Relaxed surfaces of Mg3Co (P63cm)

Miller indices refer to the conventional cell with roughly a = 7.7 Å, c = 8.1 Å. A slab's termination, or an adsorbate's site, needn't be the most stable one. Unless it was free, the lattice is the bulk crystal's, which may come from another functional.

A (11-20) slab (24 Co and 72 Mg atoms, net moment 1.6 μB), relaxed in r2SCAN:
96
Lattice="8.3352 0 0 0 13.5049 0 0 0 30.6134" pbc="T T F"
Mg 2.701 0 7.235
Mg 2.001 4.336 7.499
Mg 2.001 9.169 7.499
Mg 7.665 6.752 8.19
Mg 4.766 2.176 8.254
Mg 4.766 11.329 8.254
Mg 4.613 6.752 8.624
Mg 7.84 2.612 8.653
Co 1.974 6.752 8.669
Mg 7.84 10.893 8.653
Co 2.155 2.043 8.778
Co 2.155 11.462 8.778
Mg 0.592 0 9.462
Co 6.238 0 9.644
Co 6.164 4.589 9.59
Co 6.164 8.916 9.59
Mg 3.455 4.071 10.07
Mg 3.455 9.434 10.07
Mg 3.481 0 10.241
Mg 0.616 5.003 10.246
Mg 0.616 8.502 10.246
Mg 5.939 2.275 11.133
Mg 6.553 6.752 11.147
Mg 5.939 11.23 11.133
Mg 1.4 2.234 11.33
Mg 2.948 6.752 11.251
Mg 1.4 11.271 11.33
Mg 7.641 0 12.279
Mg 4.885 4.745 12.541
Mg 4.885 8.76 12.541
Co 2.119 4.545 12.62
Co 2.119 8.96 12.62
Co 2.068 0 12.74
Mg 7.733 4.248 12.891
Mg 7.733 9.257 12.891
Mg 4.815 0 13.012
Mg 0.719 6.752 13.363
Mg 3.471 2.469 13.671
Mg 3.471 11.036 13.671
Co 6.323 6.752 13.83
Co 6.221 2.225 13.852
Co 6.221 11.28 13.852
Mg 0.632 1.876 14.243
Mg 0.632 11.629 14.243
Mg 3.554 6.752 14.329
Mg 2.667 0 15.333
Mg 6.835 0 15.28
Mg 1.689 4.506 15.264
Mg 5.857 4.506 15.35
Mg 1.689 8.999 15.264
Mg 5.857 8.999 15.35
Mg 7.721 6.752 16.285
Mg 4.8 1.876 16.371
Mg 4.8 11.629 16.371
Co 2.054 2.225 16.762
Co 2.155 6.752 16.784
Co 2.054 11.28 16.762
Mg 7.638 2.469 16.943
Mg 7.638 11.036 16.943
Mg 4.887 6.752 17.25
Mg 0.647 0 17.601
Mg 3.566 4.248 17.723
Mg 3.566 9.257 17.723
Co 6.236 0 17.874
Co 6.287 4.545 17.993
Co 6.287 8.96 17.993
Mg 0.718 4.745 18.073
Mg 0.718 8.76 18.073
Mg 3.473 0 18.334
Mg 5.567 2.234 19.283
Mg 5.567 11.271 19.283
Mg 7.115 6.752 19.363
Mg 1.771 2.275 19.481
Mg 2.386 6.752 19.466
Mg 1.771 11.23 19.481
Mg 7.648 0 20.372
Mg 4.783 5.003 20.367
Mg 4.783 8.502 20.367
Mg 7.623 4.071 20.544
Mg 7.623 9.434 20.544
Co 2.07 0 20.97
Co 1.997 4.589 21.023
Co 1.997 8.916 21.023
Mg 4.759 0 21.152
Co 6.322 2.043 21.835
Co 6.322 11.462 21.835
Co 6.142 6.752 21.944
Mg 3.672 2.612 21.961
Mg 0.445 6.752 21.989
Mg 3.672 10.893 21.961
Mg 0.599 2.176 22.359
Mg 3.498 6.752 22.423
Mg 0.599 11.329 22.359
Mg 6.169 4.336 23.115
Mg 6.169 9.169 23.115
Mg 6.869 0 23.378

A (11-22) slab (24 Co and 72 Mg atoms, net moment 1.6 μB), relaxed in r2SCAN with the first 39 atoms held:
96
Lattice="11.6539 0 0 0 13.5049 0 0 0 25.3495" pbc="T T F"
Mg 10.389 2.543 10.456
Mg 10.389 10.962 10.456
Mg 7.273 2.253 10.923
Mg 7.273 11.252 10.923
Mg 1.418 4.499 10.951
Mg 1.418 9.006 10.951
Mg 5.777 4.863 11.092
Mg 5.777 8.642 11.092
Mg 3.869 2.543 11.164
Mg 3.869 10.962 11.164
Mg 5.314 0 11.532
Mg 3.494 6.752 11.504
Mg 2.209 0 11.693
Mg 8.033 6.752 11.696
Mg 10.79 0 11.892
Co 0.776 2.196 12.26
Co 0.764 6.752 12.304
Co 0.776 11.309 12.26
Mg 10.36 4.863 12.364
Mg 10.36 8.642 12.364
Mg 7.873 0 12.985
Co 5.72 2.196 13.164
Co 5.764 6.752 13.15
Co 5.72 11.309 13.164
Mg 7.543 4.209 13.368
Mg 7.543 9.295 13.368
Mg 4.427 4.499 13.835
Mg 4.427 9.006 13.835
Mg 10.226 2.253 13.864
Mg 10.226 11.252 13.864
Mg 2.93 1.89 14.005
Mg 2.93 11.615 14.005
Mg 1.023 4.209 14.077
Mg 1.023 9.295 14.077
Mg 0.648 0 14.416
Mg 2.468 6.752 14.445
Mg 5.187 0 14.609
Mg 11.017 6.752 14.606
Mg 7.944 6.752 14.805
Mg 1.77 0 7.302
Co 11.6 6.752 7.546
Mg 1.543 4.309 7.6
Mg 1.543 9.196 7.6
Co 11.471 2.257 7.664
Co 11.471 11.248 7.664
Mg 4.08 2.185 7.959
Mg 10.091 4.543 7.96
Mg 10.091 8.962 7.96
Mg 4.08 11.32 7.959
Mg 8.62 1.881 8.159
Mg 8.62 11.624 8.159
Mg 6.397 4.072 8.351
Mg 4.807 6.752 8.355
Mg 6.397 9.432 8.351
Mg 6.21 0 8.668
Mg 7.939 6.752 8.667
Mg 10.842 0 8.802
Mg 1.997 6.752 9.123
Co 3.674 4.497 9.317
Co 3.674 9.008 9.317
Co 3.591 0 9.404
Mg 1.574 1.866 9.562
Mg 1.574 11.639 9.562
Co 8.54 0 10.144
Co 8.493 4.529 10.137
Mg 10.637 6.752 10.074
Co 8.493 8.976 10.137
Mg 7.611 1.824 15.298
Co 9.696 4.56 15.275
Co 9.696 8.945 15.275
Mg 7.611 11.681 15.298
Co 9.693 0 15.457
Mg 4.983 6.752 15.813
Mg 4.808 2.592 16.014
Mg 4.808 10.913 16.014
Co 2.821 0 16.091
Co 2.929 4.658 16.066
Co 2.929 8.847 16.066
Mg 7.55 4.445 16.825
Mg 7.55 9.06 16.825
Mg 10.106 2.437 16.901
Mg 0.293 4.939 16.909
Mg 0.293 8.566 16.909
Mg 10.106 11.068 16.901
Mg 2.028 2.394 17.108
Mg 2.028 11.111 17.108
Mg 9.47 6.752 17.247
Mg 0.212 0 17.298
Mg 8.182 0 17.716
Mg 2.577 6.752 17.682
Mg 4.958 0 17.774
Co 6.64 6.752 17.815
Co 6.582 2.192 17.863
Co 6.582 11.313 17.863
Mg 4.791 4.638 18.059
Mg 4.791 8.867 18.059
